Relaxed point defects in VAl2O4 (P4122)

Each is one defect in a periodic cell, named by the atoms that it adds and removes. Nearby atoms may have rearranged, and its site needn't be the most stable one. Unless it was free, the lattice is the bulk crystal's, which may come from another functional.

One V vacancy (Al32O64V15, net moment 1.5 μB), relaxed in r2SCAN:
111
Lattice="5.7771 -5.7771 -7.9757 5.7771 5.7771 -7.9757 5.7771 5.7771 7.9757" pbc="T T T"
V 10.239 0.033 -13.989
O 11.465 1.533 -13.755
Al 13.036 1.515 -12.963
Al 8.657 -1.411 -11.951
O 9.969 -0.013 -11.922
Al 10.048 1.527 -10.996
O 8.598 -1.527 -10.071
O 11.571 1.596 -10.079
O 14.377 4.242 -10.052
Al 12.961 2.903 -9.968
O 8.595 1.562 -9.894
O 11.569 4.209 -9.865
Al 10.03 -1.514 -8.962
Al 10.029 4.295 -8.97
Al 15.822 4.3 -8.938
O 7.384 -2.901 -8.076
O 9.971 0.032 -8.076
O 7.323 2.818 -8.074
O 13.109 2.829 -8.06
V 5.777 1.368 -7.976
Al 8.667 1.417 -7.98
V 11.554 1.373 -7.976
O 7.373 5.769 -7.983
O 15.735 5.769 -7.969
O 7.363 0.044 -7.872
O 10 2.829 -7.891
O 13.145 5.825 -7.877
Al 7.296 -1.512 -6.995
Al 7.286 4.3 -7.013
Al 13.079 4.295 -6.982
O 5.773 -1.578 -6.071
O 8.751 1.56 -6.071
O 5.756 4.226 -6.084
O 11.539 4.209 -6.086
Al 4.424 -2.897 -6.049
V 4.42 0.006 -5.98
V 10.205 0.007 -5.982
Al 4.372 2.893 -5.976
Al 10.147 2.903 -5.984
V 10.186 5.789 -5.989
O 8.751 -1.536 -5.89
O 5.76 1.603 -5.88
O 11.537 1.596 -5.872
O 8.732 4.242 -5.899
O 14.556 4.27 -5.889
Al 7.295 1.521 -4.984
Al 13.06 1.527 -4.955
Al 13.077 7.295 -5
O 4.223 -2.781 -4.074
O 7.364 -0.012 -4.087
O 4.232 2.971 -4.074
O 10.003 2.98 -4.08
O 7.36 5.757 -4.082
O 13.14 5.766 -4.093
Al 2.897 -1.411 -4
Al 8.667 -1.399 -3.99
V 5.776 -1.345 -3.987
V 5.78 4.421 -3.982
Al 8.664 4.378 -3.986
V 11.555 4.432 -3.989
O 7.328 -2.798 -3.896
O 4.192 -0.011 -3.882
O 9.971 -0.02 -3.893
O 7.323 2.973 -3.893
O 13.109 2.996 -3.902
O 9.968 5.765 -3.889
Al 4.254 1.518 -2.976
Al 10.073 1.515 -2.989
Al 10.036 7.298 -2.991
O 11.644 1.533 -2.196
O 2.775 -1.508 -2.087
O 5.798 1.591 -2.089
O 8.58 4.241 -2.086
O 11.571 7.38 -2.096
V 7.146 0.012 -1.987
Al 7.193 2.894 -1.982
V 7.126 5.785 -1.994
V 12.911 5.783 -1.995
Al 12.959 8.67 -2
O 2.783 1.54 -1.91
O 8.613 1.549 -1.909
Al 12.908 2.88 -1.927
O 5.792 4.199 -1.892
O 11.558 4.199 -1.905
O 8.581 7.337 -1.904
O 11.576 10.003 -1.891
Al 10.036 4.265 -0.98
O 4.186 0.048 -0.098
O 7.314 2.807 -0.094
O 9.969 5.821 -0.104
Al 2.79 1.435 0.016
V 5.777 1.362 0
Al 8.764 1.435 -0.016
Al 8.664 7.194 0.004
O 4.24 2.807 0.094
O 9.947 2.876 0.1
O 7.361 5.809 0.101
O 10.008 8.595 0.098
Al 7.301 4.263 0.987
O 2.941 1.549 1.909
O 8.771 1.54 1.91
O 5.762 4.199 1.892
O 8.736 7.34 1.918
Al 4.361 2.894 1.982
O 5.757 1.591 2.089
O 8.734 4.25 2.096
O 4.231 2.973 3.893
O 7.363 5.764 3.946
V 5.774 4.421 3.982
O 7.323 2.971 4.074
V 7.092 5.811 6.013
